Relaxed structures from a DFT study of N on O's site next to N on O's site in ZnO (P63mc)

They can include metastable forms and reference structures, such as a clean host or a free molecule. Learned potentials proposed many of the starting structures, and made any amorphous part.

A periodic cell (N2O148Zn150, charge +2), relaxed in HSE06:
300
Lattice="16.2469 0 0 -8.1234 14.0702 0 0 0 15.663" pbc="T T T"
Zn 1.625 4.71 0.014
Zn -3.261 13.121 0.02
Zn 6.51 13.123 0.022
Zn -0.445 2.129 0.202
Zn 3.774 2.178 0.22
Zn -6.503 12.607 0.58
O 3.235 1.845 2.018
O -0.003 1.854 2.049
O 6.477 1.867 1.973
O 9.745 1.874 1.975
O 13.008 1.867 1.976
O -1.611 4.672 1.974
O 1.621 4.673 1.992
O 4.852 4.665 1.967
O 8.117 4.685 1.971
O 11.374 4.686 1.972
O -3.253 7.504 1.975
O -0.003 7.498 1.971
O 3.249 7.497 1.97
O 6.498 7.502 1.974
O 9.746 7.501 1.974
O -4.886 10.338 1.985
O -1.63 10.315 1.973
O 1.623 10.316 1.975
O 4.876 10.315 1.973
O 8.131 10.341 1.982
O -3.283 13.125 2.006
O -0.01 13.131 1.972
O 3.255 13.13 1.973
O 6.527 13.126 2.008
Zn 1.614 0.84 2.595
Zn 8.127 0.931 2.607
Zn 11.364 0.932 2.608
Zn 6.5 3.752 2.604
Zn 9.747 3.752 2.603
Zn 12.992 3.751 2.606
Zn -1.627 6.567 2.604
Zn 1.623 6.576 2.602
Zn 4.873 6.565 2.601
Zn 8.123 6.561 2.605
Zn 11.371 6.561 2.605
Zn -3.247 9.377 2.607
Zn -0.001 9.378 2.601
Zn 3.247 9.378 2.601
Zn 6.493 9.377 2.605
Zn 9.745 9.364 2.61
Zn -4.903 12.201 2.641
Zn -1.621 12.181 2.604
Zn 1.623 12.192 2.599
Zn 4.867 12.182 2.605
Zn 8.146 12.202 2.643
Zn 4.904 0.905 2.677
Zn 14.582 0.91 2.68
Zn 0.004 3.775 2.675
Zn 3.232 3.773 2.673
O 1.624 0.908 4.562
O 4.868 0.935 4.632
O 8.119 0.935 4.585
O 11.373 0.935 4.586
O 14.622 0.934 4.638
O 0.001 3.741 4.634
O 3.244 3.737 4.63
O 6.497 3.749 4.581
O 9.746 3.749 4.584
O 12.996 3.749 4.585
O -1.625 6.561 4.583
O 1.624 6.564 4.582
O 4.872 6.56 4.58
O 8.121 6.564 4.585
O 11.372 6.565 4.586
O -3.251 9.381 4.585
O -0.002 9.378 4.583
O 3.249 9.377 4.582
O 6.498 9.38 4.583
O 9.746 9.375 4.585
O -4.893 12.198 4.593
O -1.627 12.19 4.583
O 1.623 12.194 4.582
O 4.873 12.189 4.584
O 8.138 12.198 4.595
Zn 0.008 1.863 5.246
Zn 3.237 1.861 5.249
Zn 6.513 1.883 5.226
Zn 9.746 1.875 5.212
Zn 12.98 1.883 5.23
Zn -1.641 4.695 5.225
Zn 1.622 4.708 5.234
Zn 4.887 4.694 5.221
Zn 8.125 4.69 5.213
Zn 11.368 4.69 5.214
Zn -3.251 7.502 5.213
Zn -0.002 7.506 5.212
Zn 3.249 7.505 5.211
Zn 6.497 7.501 5.212
Zn 9.747 7.496 5.218
Zn -4.877 10.299 5.216
Zn -1.622 10.312 5.217
Zn 1.623 10.317 5.208
Zn 4.869 10.312 5.216
Zn 8.123 10.299 5.216
Zn -3.239 13.114 5.223
Zn 0.001 13.127 5.214
Zn 3.245 13.127 5.214
Zn 6.485 13.115 5.225
Zn -6.5 13.127 5.275
O 0.012 1.865 7.242
O 3.237 1.866 7.244
O 6.506 1.881 7.203
O 9.748 1.876 7.195
O 12.99 1.88 7.207
O -1.635 4.694 7.203
O 1.623 4.702 7.206
O 4.885 4.696 7.198
O 8.124 4.691 7.196
O 11.371 4.691 7.197
O -3.252 7.505 7.196
O -0.003 7.505 7.195
O 3.25 7.505 7.194
O 6.501 7.506 7.194
O 9.748 7.506 7.201
O -4.878 10.31 7.194
O -1.629 10.318 7.199
O 1.624 10.318 7.192
O 4.876 10.317 7.199
O 8.126 10.31 7.193
O -3.245 13.121 7.195
O -0.003 13.131 7.197
O 3.249 13.13 7.197
O 6.492 13.122 7.199
O -6.499 13.14 7.254
Zn 4.899 0.922 7.802
Zn 8.131 0.934 7.823
Zn 11.364 0.933 7.824
Zn 14.599 0.924 7.807
Zn -0.007 3.774 7.803
Zn 3.255 3.779 7.797
Zn 6.507 3.757 7.829
Zn 9.748 3.752 7.82
Zn 12.988 3.756 7.831
Zn -1.627 6.575 7.823
Zn 1.624 6.584 7.827
Zn 4.876 6.576 7.821
Zn 8.124 6.566 7.821
Zn 11.372 6.566 7.821
Zn -3.248 9.377 7.827
Zn 0 9.382 7.819
Zn 3.247 9.382 7.818
Zn 6.496 9.377 7.826
Zn 9.747 9.375 7.836
Zn -4.852 12.172 7.815
Zn -1.616 12.187 7.834
Zn 1.624 12.191 7.819
Zn 4.863 12.187 7.833
Zn 8.1 12.172 7.814
Zn 1.623 0.937 7.889
O 4.916 0.916 9.791
O 8.133 0.933 9.809
O 11.366 0.932 9.809
O 14.588 0.918 9.798
O -0.006 3.793 9.793
O 3.258 3.803 9.785
O 6.5 3.753 9.815
O 9.749 3.754 9.806
O 12.998 3.752 9.818
O -1.627 6.579 9.809
O 1.624 6.58 9.811
O 4.877 6.583 9.807
O 8.126 6.568 9.808
O 11.371 6.567 9.808
O -3.249 9.382 9.814
O -0.001 9.386 9.804
O 3.249 9.386 9.803
O 6.498 9.384 9.813
O 9.748 9.389 9.825
O -4.842 12.17 9.797
O -1.626 12.195 9.819
O 1.624 12.194 9.805
O 4.873 12.195 9.818
O 8.09 12.17 9.796
O 1.627 0.943 9.951
Zn -0.111 1.941 10.339
Zn 3.368 1.948 10.312
Zn -6.5 13.004 10.336
Zn 6.529 1.88 10.431
Zn 9.75 1.881 10.425
Zn 12.97 1.879 10.433
Zn -1.643 4.717 10.434
Zn 1.625 4.714 10.428
Zn 4.895 4.72 10.431
Zn 8.13 4.695 10.431
Zn 11.368 4.694 10.432
Zn -3.255 7.507 10.428
Zn -0.002 7.517 10.43
Zn 3.25 7.517 10.428
Zn 6.505 7.509 10.427
Zn 9.749 7.503 10.431
Zn -1.621 10.317 10.433
Zn 1.624 10.32 10.426
Zn 4.869 10.317 10.432
Zn 0.004 13.127 10.432
Zn 3.244 13.127 10.433
Zn -4.865 10.3 10.458
Zn 8.114 10.301 10.458
Zn -3.241 13.121 10.458
Zn 6.489 13.12 10.456
Zn 1.641 0.953 12.2
O 3.304 1.921 12.332
O -0.025 1.898 12.37
O 6.508 1.88 12.422
O 9.752 1.88 12.412
O 12.999 1.877 12.423
O -1.626 4.696 12.425
O 1.625 4.688 12.423
O 4.885 4.706 12.422
O 8.127 4.694 12.42
O 11.375 4.692 12.421
O -3.255 7.511 12.416
O 0.001 7.509 12.418
O 3.247 7.51 12.416
O 6.508 7.515 12.414
O 9.75 7.51 12.421
O -4.878 10.336 12.45
O -1.627 10.326 12.421
O 1.624 10.321 12.413
O 4.875 10.326 12.42
O -6.501 13.101 12.35
O -0.008 13.127 12.421
O 3.256 13.128 12.421
O 8.128 10.339 12.45
O -3.283 13.136 12.456
O 6.527 13.131 12.452
Zn 4.889 0.948 13.027
Zn 8.139 0.932 13.024
Zn 11.367 0.932 13.027
Zn 14.616 0.939 13.033
Zn -0.004 3.767 13.027
Zn 3.261 3.776 13.016
Zn 6.508 3.759 13.036
Zn 9.75 3.753 13.037
Zn 12.993 3.756 13.039
Zn -1.627 6.582 13.028
Zn 1.624 6.578 13.038
Zn 4.879 6.591 13.024
Zn 8.126 6.57 13.036
Zn 11.373 6.568 13.038
Zn -3.244 9.382 13.034
Zn 0.001 9.388 13.036
Zn 3.246 9.389 13.035
Zn 6.494 9.387 13.033
Zn 9.748 9.375 13.049
Zn -1.632 12.197 13.047
Zn 1.624 12.192 13.037
Zn 4.879 12.195 13.048
Zn -4.903 12.198 13.098
Zn 8.15 12.204 13.095
N 2.17 0.645 14.517
O 4.937 0.942 15.038
O 8.159 0.917 15.013
O 11.351 0.919 15.016
O 14.574 0.935 15.036
O 6.491 3.749 15.036
O 9.748 3.749 15.027
O 13.004 3.748 15.036
O -0.016 3.783 15.033
O 3.27 3.786 15.025
O -1.626 6.597 15.018
O 1.625 6.561 15.029
O 4.877 6.608 15.015
O 8.12 6.567 15.026
O 11.375 6.566 15.027
O -3.237 9.38 15.024
O 0.002 9.387 15.024
O 3.246 9.389 15.023
O 6.489 9.387 15.024
O 9.747 9.378 15.043
O -1.648 12.203 15.039
O 1.626 12.189 15.025
O 4.898 12.202 15.04
O -4.938 12.197 15.119
O 8.192 12.214 15.112
N 1.348 0.965 15.16
Zn 4.923 4.782 15.647
Zn 0.006 7.519 15.65
Zn 3.241 7.523 15.649
Zn 0.003 13.115 15.65
Zn 6.61 1.876 15.654
Zn 9.755 1.878 15.654
Zn 12.911 1.876 15.656
Zn 8.133 4.696 15.65
Zn 11.366 4.695 15.651
Zn -1.667 4.765 15.654
Zn -3.256 7.51 15.654
Zn 6.509 7.518 15.653
Zn 9.748 7.49 15.653
Zn -4.848 10.262 15.655
Zn -1.615 10.319 15.652
Zn 1.624 10.319 15.654
Zn 4.863 10.321 15.653
Zn 8.099 10.273 15.65
Zn 3.249 13.117 15.651

A periodic cell (N2O148Zn150, charge -1, net moment 1 μB), relaxed in HSE06:
300
Lattice="16.2469 0 0 -8.1234 14.0702 0 0 0 15.663" pbc="T T T"
Zn 0 1.877 0.005
Zn 3.25 1.877 0.002
Zn 6.499 1.877 0.001
Zn 9.75 1.876 0.001
Zn 12.997 1.877 0.003
Zn -1.624 4.693 -0.001
Zn 8.124 4.692 0.001
Zn 11.374 4.691 0.003
Zn -3.247 7.505 -0.001
Zn 9.748 7.504 0.003
Zn -4.873 10.319 0.005
Zn 8.121 10.317 -0.001
Zn -6.499 13.132 0.008
Zn -3.249 13.132 0.002
Zn 6.496 13.131 -0.001
O 4.867 10.315 1.946
O -0.005 1.871 1.991
O 3.246 1.873 1.988
O 6.496 1.875 1.987
O 9.748 1.875 1.988
O 12.995 1.874 1.989
O -1.628 4.688 1.985
O 1.621 4.684 1.975
O 4.872 4.687 1.978
O 8.122 4.691 1.988
O 11.371 4.69 1.989
O -3.253 7.503 1.985
O -0.006 7.501 1.964
O 3.245 7.495 1.952
O 6.496 7.505 1.973
O 9.745 7.504 1.989
O -4.881 10.317 1.991
O -1.633 10.319 1.975
O 1.615 10.32 1.952
O 8.115 10.316 1.985
O -6.505 13.129 1.993
O -3.254 13.131 1.988
O -0.004 13.133 1.978
O 3.249 13.13 1.973
O 6.492 13.127 1.985
Zn 1.62 0.935 2.616
Zn 4.872 0.937 2.613
Zn 8.123 0.935 2.61
Zn 11.372 0.928 2.613
Zn 14.616 0.928 2.616
Zn -0.002 3.749 2.609
Zn 12.996 3.749 2.614
Zn 3.247 3.753 2.606
Zn 6.496 3.753 2.61
Zn 9.746 3.751 2.614
Zn -1.624 6.567 2.606
Zn 1.622 6.566 2.588
Zn 4.871 6.57 2.596
Zn 8.114 6.571 2.613
Zn 11.369 6.567 2.614
Zn -3.253 9.38 2.609
Zn -0.002 9.378 2.588
Zn 3.244 9.378 2.57
Zn 6.48 9.383 2.609
Zn 9.736 9.381 2.616
Zn -4.879 12.193 2.616
Zn -1.625 12.192 2.606
Zn 1.626 12.19 2.596
Zn 4.867 12.177 2.609
Zn 8.113 12.188 2.619
O 3.215 9.361 4.537
O 1.619 0.932 4.601
O 4.871 0.936 4.598
O 8.121 0.937 4.594
O 11.37 0.93 4.596
O 14.613 0.924 4.6
O -0.008 3.743 4.594
O 3.246 3.749 4.591
O 12.993 3.748 4.598
O 6.496 3.751 4.594
O 9.745 3.751 4.598
O -1.633 6.562 4.591
O 1.606 6.552 4.569
O 4.873 6.563 4.578
O 8.115 6.568 4.596
O 11.366 6.565 4.599
O -3.262 9.379 4.594
O -0.021 9.372 4.569
O 6.469 9.383 4.586
O 9.731 9.38 4.6
O -4.882 12.193 4.601
O -1.63 12.193 4.591
O 1.621 12.196 4.578
O 4.861 12.167 4.586
O 8.11 12.187 4.603
Zn -0.011 1.865 5.224
Zn 3.244 1.874 5.222
Zn 6.497 1.876 5.222
Zn 9.749 1.871 5.223
Zn 12.993 1.868 5.226
Zn -1.628 4.687 5.221
Zn 1.618 4.687 5.216
Zn 4.87 4.695 5.218
Zn 8.119 4.694 5.223
Zn 11.369 4.688 5.224
Zn -3.254 7.503 5.221
Zn -0.003 7.503 5.213
Zn 3.236 7.498 5.191
Zn 6.486 7.517 5.235
Zn 9.738 7.505 5.226
Zn -4.889 10.314 5.224
Zn -1.631 10.315 5.216
Zn 1.612 10.311 5.191
Zn 8.089 10.307 5.238
Zn -6.515 13.123 5.228
Zn -3.254 13.129 5.222
Zn 0.002 13.127 5.218
Zn 3.254 13.116 5.235
Zn 6.471 13.108 5.238
Zn 4.811 10.282 5.29
O -0.003 1.876 7.208
O 3.246 1.872 7.207
O 6.497 1.875 7.206
O 9.744 1.882 7.207
O 12.996 1.885 7.21
O -1.626 4.691 7.206
O 1.618 4.677 7.199
O 4.873 4.685 7.199
O 8.126 4.685 7.207
O 11.374 4.691 7.209
O -3.25 7.503 7.206
O -0.008 7.5 7.196
O 3.224 7.461 7.156
O 6.516 7.484 7.211
O 9.755 7.499 7.21
O -4.876 10.317 7.208
O -1.64 10.319 7.199
O 1.575 10.319 7.156
O 8.133 10.308 7.216
O -6.507 13.128 7.212
O -3.255 13.132 7.207
O -0.005 13.134 7.199
O 6.494 13.146 7.216
O 3.24 13.157 7.211
N 4.858 10.309 7.26
Zn 1.619 0.934 7.831
Zn 4.873 0.938 7.83
Zn 8.125 0.934 7.829
Zn 11.371 0.941 7.838
Zn 14.616 0.936 7.838
Zn -0.003 3.749 7.832
Zn 3.249 3.754 7.826
Zn 6.496 3.756 7.829
Zn 9.748 3.752 7.834
Zn 12.998 3.754 7.836
Zn -1.624 6.567 7.832
Zn 1.62 6.56 7.828
Zn 4.866 6.583 7.815
Zn 8.125 6.564 7.838
Zn 11.374 6.566 7.836
Zn -3.254 9.38 7.832
Zn -0.008 9.38 7.828
Zn 3.232 9.37 7.816
Zn 9.743 9.377 7.838
Zn -4.881 12.192 7.831
Zn -1.623 12.193 7.826
Zn 1.635 12.18 7.815
Zn 8.102 12.182 7.833
Zn 6.454 9.394 7.859
Zn 4.863 12.149 7.859
O 1.629 0.942 9.819
O 4.875 0.939 9.817
O 8.121 0.95 9.816
O 11.375 0.957 9.824
O 14.634 0.96 9.824
O 3.253 3.744 9.813
O 6.507 3.745 9.816
O 0.004 3.756 9.818
O 9.754 3.756 9.821
O 13.004 3.76 9.822
O 4.903 6.531 9.801
O -1.615 6.572 9.818
O 1.63 6.55 9.81
O 8.14 6.559 9.824
O 11.383 6.568 9.822
O -3.244 9.382 9.818
O -0.012 9.393 9.81
N 3.282 9.4 9.778
O 9.773 9.38 9.824
O -4.869 12.197 9.819
O -1.63 12.202 9.813
O 1.609 12.237 9.801
O 8.14 12.204 9.823
O 6.561 9.375 9.86
O 4.9 12.251 9.86
Zn 0.009 1.885 10.446
Zn 3.252 1.876 10.442
Zn 6.499 1.876 10.442
Zn 9.748 1.879 10.442
Zn 13.002 1.88 10.444
Zn -1.616 4.698 10.44
Zn 1.634 4.693 10.438
Zn 4.879 4.682 10.436
Zn 8.125 4.689 10.442
Zn 11.377 4.693 10.444
Zn -3.239 7.508 10.44
Zn 0.026 7.52 10.424
Zn 3.286 7.547 10.369
Zn 6.501 7.506 10.432
Zn 9.754 7.507 10.444
Zn -4.862 10.322 10.446
Zn -1.618 10.325 10.438
Zn 1.68 10.33 10.369
Zn 4.871 10.317 10.405
Zn -6.491 13.137 10.444
Zn -3.249 13.135 10.442
Zn -0.005 13.141 10.436
Zn 3.252 13.134 10.432
Zn 8.149 10.327 10.45
Zn 6.519 13.15 10.45
O 0.008 1.883 12.434
O 3.253 1.876 12.43
O 6.499 1.877 12.431
O 9.748 1.881 12.431
O 13.002 1.884 12.434
O -1.621 4.693 12.429
O 1.629 4.687 12.427
O 4.879 4.683 12.426
O 8.128 4.688 12.431
O 11.376 4.692 12.432
O -3.245 7.506 12.429
O 0.004 7.507 12.416
O 3.258 7.498 12.395
O 6.509 7.498 12.428
O 9.757 7.505 12.434
O -4.864 10.322 12.434
O -1.625 10.324 12.427
O 1.624 10.33 12.395
O 4.904 10.336 12.437
O 8.149 10.328 12.442
O -6.489 13.138 12.433
O -3.248 13.136 12.43
O -0.004 13.14 12.426
O 3.249 13.145 12.428
O 6.519 13.15 12.442
Zn 11.375 0.942 13.049
Zn 3.253 3.754 13.049
Zn -1.615 6.572 13.044
Zn 1.639 6.576 13.022
Zn 4.875 6.57 13.028
Zn 8.128 6.567 13.049
Zn 0.015 9.389 13.022
Zn 3.264 9.389 12.986
Zn 6.512 9.383 13.029
Zn -1.622 12.197 13.049
Zn 1.628 12.193 13.028
Zn 4.883 12.204 13.029
Zn 1.628 0.941 13.057
Zn 4.876 0.94 13.054
Zn 8.126 0.941 13.052
Zn 14.628 0.949 13.058
Zn 0.005 3.759 13.052
Zn 6.502 3.754 13.052
Zn 9.752 3.754 13.055
Zn 13.002 3.757 13.054
Zn 11.379 6.568 13.054
Zn -3.242 9.382 13.052
Zn 9.76 9.38 13.058
Zn -4.87 12.196 13.057
Zn 8.131 12.199 13.059
O 1.626 0.938 15.044
O 4.874 0.939 15.042
O 8.124 0.941 15.04
O 11.373 0.944 15.038
O 14.623 0.943 15.046
O -0.001 3.752 15.039
O 3.251 3.75 15.036
O 6.501 3.751 15.04
O 9.75 3.753 15.042
O 12.998 3.754 15.042
O -1.626 6.566 15.032
O 1.625 6.564 15.016
O 4.878 6.563 15.022
O 8.128 6.564 15.038
O 11.374 6.566 15.042
O -3.25 9.38 15.039
O -0.002 9.382 15.016
O 3.249 9.38 14.995
O 6.507 9.378 15.026
O 9.752 9.379 15.046
O -4.874 12.195 15.044
O -1.626 12.197 15.036
O 1.624 12.199 15.022
O 4.876 12.203 15.026
O 8.127 12.196 15.047
Zn 0.004 7.507 15.64
Zn 3.251 7.51 15.628
Zn 6.498 7.507 15.649
Zn 1.631 10.317 15.628
Zn 4.873 10.318 15.621
Zn 3.251 13.131 15.649
Zn 1.626 4.695 15.651
Zn 4.875 4.694 15.655
Zn -1.62 10.318 15.651
Zn 0.004 13.131 15.655

A periodic cell (N2O148Zn150, charge -2), relaxed in HSE06:
300
Lattice="16.2469 0 0 -8.1234 14.0702 0 0 0 15.663" pbc="T T T"
Zn 6.502 1.878 0.005
Zn 9.745 1.877 0.008
Zn 12.983 1.882 0.008
Zn -1.638 4.692 0.007
Zn 4.878 4.689 0.001
Zn 8.122 4.688 0.008
Zn 11.365 4.686 0.009
Zn -3.254 7.492 0.007
Zn 3.247 7.5 -0.001
Zn 6.503 7.508 0.002
Zn 9.746 7.489 0.008
Zn 1.619 10.319 -0.001
Zn 0 13.137 0.001
Zn 3.255 13.134 0.002
O -0.041 1.903 2.022
O 3.275 1.899 2.011
O 6.519 1.888 1.997
O 9.748 1.879 1.997
O 12.977 1.881 1.999
O -1.64 4.699 1.998
O 1.622 4.7 1.986
O 4.883 4.704 1.994
O 8.125 4.689 1.997
O 11.366 4.687 1.998
O -3.249 7.487 1.998
O 0 7.504 1.99
O 3.249 7.507 1.991
O 6.497 7.502 1.993
O 9.742 7.484 1.999
O -4.872 10.27 2.022
O -1.618 10.311 1.986
O 1.627 10.317 1.991
O 4.869 10.316 1.989
O 8.115 10.303 1.988
O -6.516 13.123 2.044
O -3.217 13.143 2.011
O 0.016 13.134 1.994
O 3.246 13.133 1.993
O 6.481 13.133 1.988
Zn 1.62 0.945 2.521
Zn -4.871 12.187 2.521
Zn 4.876 0.94 2.589
Zn 8.123 0.935 2.614
Zn 11.367 0.935 2.618
Zn 14.614 0.937 2.601
Zn -0.004 3.761 2.603
Zn 3.25 3.756 2.594
Zn 6.495 3.754 2.614
Zn 9.745 3.75 2.62
Zn 12.995 3.752 2.617
Zn -1.622 6.568 2.616
Zn 1.624 6.566 2.605
Zn 4.872 6.571 2.614
Zn 8.117 6.563 2.618
Zn 11.371 6.565 2.617
Zn -3.244 9.373 2.603
Zn -0.001 9.381 2.605
Zn 3.249 9.381 2.612
Zn 6.498 9.381 2.605
Zn 9.743 9.374 2.601
Zn -1.621 12.193 2.594
Zn 1.628 12.191 2.614
Zn 4.874 12.193 2.605
Zn 8.122 12.194 2.583
O 4.885 0.945 4.593
O 8.129 0.938 4.604
O 11.367 0.936 4.607
O 14.606 0.937 4.599
O 1.621 0.951 4.561
O -0.005 3.768 4.6
O 3.25 3.77 4.593
O 6.501 3.757 4.604
O 9.746 3.751 4.61
O 12.992 3.754 4.607
O -1.623 6.568 4.606
O 1.625 6.574 4.597
O 4.872 6.571 4.604
O 8.118 6.562 4.607
O 11.371 6.561 4.607
O -3.238 9.369 4.6
O 0.006 9.377 4.597
O 3.248 9.38 4.602
O 6.489 9.375 4.597
O 9.738 9.368 4.599
O -4.866 12.185 4.561
O -1.609 12.187 4.593
O 1.628 12.191 4.604
O 4.864 12.189 4.597
O 8.105 12.184 4.589
Zn -6.494 13.135 5.138
Zn 0.002 1.874 5.179
Zn 3.243 1.876 5.172
Zn 6.498 1.876 5.215
Zn 9.746 1.875 5.231
Zn 12.994 1.876 5.223
Zn -1.627 4.691 5.223
Zn 1.624 4.693 5.213
Zn 4.872 4.691 5.22
Zn 8.121 4.689 5.231
Zn 11.37 4.689 5.231
Zn -3.25 7.502 5.223
Zn 0.001 7.505 5.225
Zn 3.247 7.505 5.226
Zn 6.497 7.506 5.227
Zn 9.746 7.502 5.223
Zn -4.875 10.321 5.179
Zn -1.623 10.317 5.213
Zn 1.624 10.317 5.226
Zn 4.873 10.318 5.223
Zn 8.12 10.318 5.206
Zn -3.253 13.128 5.172
Zn 0 13.131 5.22
Zn 3.249 13.13 5.227
Zn 6.497 13.13 5.206
O -6.502 13.13 7.145
O -0.008 1.881 7.174
O 3.251 1.883 7.167
O 6.505 1.88 7.201
O 9.747 1.876 7.217
O 12.99 1.878 7.209
O -1.631 4.693 7.21
O 1.624 4.696 7.2
O 4.876 4.694 7.207
O 8.122 4.69 7.217
O 11.369 4.689 7.217
O -3.25 7.498 7.21
O 0 7.505 7.213
O 3.248 7.505 7.214
O 6.496 7.504 7.215
O 9.746 7.497 7.209
O -4.875 10.309 7.174
O -1.62 10.315 7.2
O 1.624 10.317 7.214
O 4.871 10.317 7.211
O 8.118 10.312 7.193
O -3.243 13.131 7.167
O 0.004 13.133 7.207
O 3.248 13.131 7.215
O 6.49 13.131 7.193
Zn 1.624 0.934 7.774
Zn 4.867 0.934 7.796
Zn 8.118 0.936 7.837
Zn 11.373 0.937 7.841
Zn 14.626 0.937 7.814
Zn 0.001 3.747 7.817
Zn 3.246 3.745 7.817
Zn 6.494 3.749 7.837
Zn 9.746 3.751 7.843
Zn 12.998 3.751 7.839
Zn -1.626 6.566 7.839
Zn 1.623 6.563 7.84
Zn 4.872 6.565 7.84
Zn 8.122 6.567 7.841
Zn 11.371 6.567 7.839
Zn -3.254 9.384 7.817
Zn -0.004 9.381 7.84
Zn 3.249 9.38 7.842
Zn 6.501 9.384 7.838
Zn 9.749 9.384 7.814
Zn -4.878 12.197 7.774
Zn -1.632 12.196 7.817
Zn 1.622 12.194 7.84
Zn 4.878 12.195 7.837
Zn 8.13 12.199 7.796
O 1.624 0.942 9.749
O -4.872 12.192 9.749
O 4.874 0.938 9.774
O 8.12 0.937 9.82
O 11.371 0.937 9.824
O 14.617 0.935 9.793
O -0.001 3.757 9.796
O 3.246 3.755 9.797
O 6.495 3.75 9.82
O 9.746 3.751 9.827
O 12.996 3.751 9.822
O -1.626 6.566 9.822
O 1.623 6.565 9.824
O 4.873 6.566 9.824
O 8.121 6.565 9.824
O 11.371 6.566 9.822
O -3.246 9.378 9.796
O -0.002 9.38 9.824
O 3.249 9.38 9.827
O 6.498 9.381 9.82
O 9.742 9.378 9.793
O -1.624 12.191 9.797
O 1.623 12.194 9.824
O 4.874 12.194 9.82
O 8.117 12.191 9.775
Zn 0.011 1.866 10.42
Zn 3.241 1.863 10.421
Zn 6.48 1.865 10.447
Zn 13.007 1.87 10.449
Zn -1.618 4.684 10.449
Zn 1.623 4.678 10.448
Zn 4.864 4.681 10.45
Zn -3.251 7.514 10.449
Zn 9.748 7.516 10.449
Zn -4.877 10.334 10.42
Zn -1.636 10.324 10.448
Zn 8.132 10.332 10.443
Zn -6.491 13.137 10.402
Zn -3.265 13.132 10.421
Zn -0.013 13.128 10.45
Zn 6.515 13.134 10.443
Zn 9.743 1.872 10.452
Zn 8.117 4.688 10.452
Zn 11.374 4.691 10.452
Zn -0.002 7.503 10.454
Zn 3.247 7.501 10.454
Zn 6.498 7.507 10.453
Zn 1.621 10.318 10.454
Zn 4.878 10.321 10.453
Zn 3.251 13.131 10.453
O -6.502 13.131 12.339
O -0.017 1.884 12.373
O 3.259 1.878 12.376
O 6.494 1.874 12.424
O 9.745 1.873 12.434
O 12.994 1.875 12.428
O -1.626 4.69 12.428
O 1.623 4.685 12.427
O 4.87 4.69 12.429
O 8.119 4.689 12.434
O 11.37 4.689 12.434
O -3.25 7.504 12.428
O 0 7.505 12.436
O 3.246 7.504 12.437
O 6.496 7.507 12.434
O 9.745 7.503 12.428
O -4.876 10.3 12.373
O -1.63 10.32 12.427
O 1.623 10.316 12.437
O 4.875 10.319 12.435
O 8.128 10.321 12.419
O -3.243 13.14 12.376
O -0.002 13.129 12.429
O 3.25 13.129 12.434
O 6.503 13.135 12.419
Zn 1.623 0.917 13.135
Zn 4.843 0.921 13.071
Zn 8.109 0.934 13.058
Zn 11.376 0.937 13.059
Zn 14.648 0.944 13.063
Zn 0.003 3.722 13.066
Zn 3.243 3.715 13.066
Zn 6.488 3.742 13.058
Zn 13.002 3.749 13.057
Zn 9.744 3.75 13.058
Zn -1.629 6.564 13.06
Zn 1.622 6.552 13.064
Zn 4.873 6.56 13.061
Zn 8.124 6.57 13.059
Zn 11.372 6.572 13.057
Zn -3.274 9.398 13.066
Zn -0.014 9.385 13.063
Zn 3.251 9.381 13.063
Zn 6.515 9.392 13.062
Zn 9.765 9.4 13.063
Zn -4.894 12.204 13.135
Zn -1.66 12.207 13.066
Zn 1.618 12.197 13.061
Zn 4.892 12.203 13.062
Zn 8.167 12.22 13.067
O 8.137 0.943 15.042
O 11.359 0.939 15.043
O 4.919 0.965 15.041
O 14.568 0.953 15.039
O -0.034 3.791 15.04
O 3.271 3.782 15.04
O 6.51 3.762 15.042
O 9.745 3.751 15.044
O 12.981 3.757 15.043
O 11.369 6.55 15.043
O -1.627 6.565 15.042
O 1.624 6.565 15.047
O 4.878 6.575 15.045
O 8.117 6.554 15.043
O -3.233 9.332 15.04
O 9.733 9.327 15.039
O -0.001 9.38 15.047
O 3.25 9.381 15.047
O 6.497 9.374 15.044
O -1.588 12.199 15.04
O 1.634 12.194 15.045
O 4.867 12.196 15.044
O 8.076 12.167 15.03
N 1.591 0.959 15.053
N -4.873 12.155 15.053
Zn 3.193 1.825 15.629
Zn 0.031 1.854 15.649
Zn 1.622 4.659 15.65
Zn -1.653 10.332 15.65
Zn -4.878 10.357 15.649
Zn -3.322 13.11 15.629
Zn -6.422 13.177 15.603
Zn -0.005 7.502 15.66
Zn 4.884 10.324 15.659
Zn 8.15 10.329 15.651
Zn 6.521 13.151 15.651
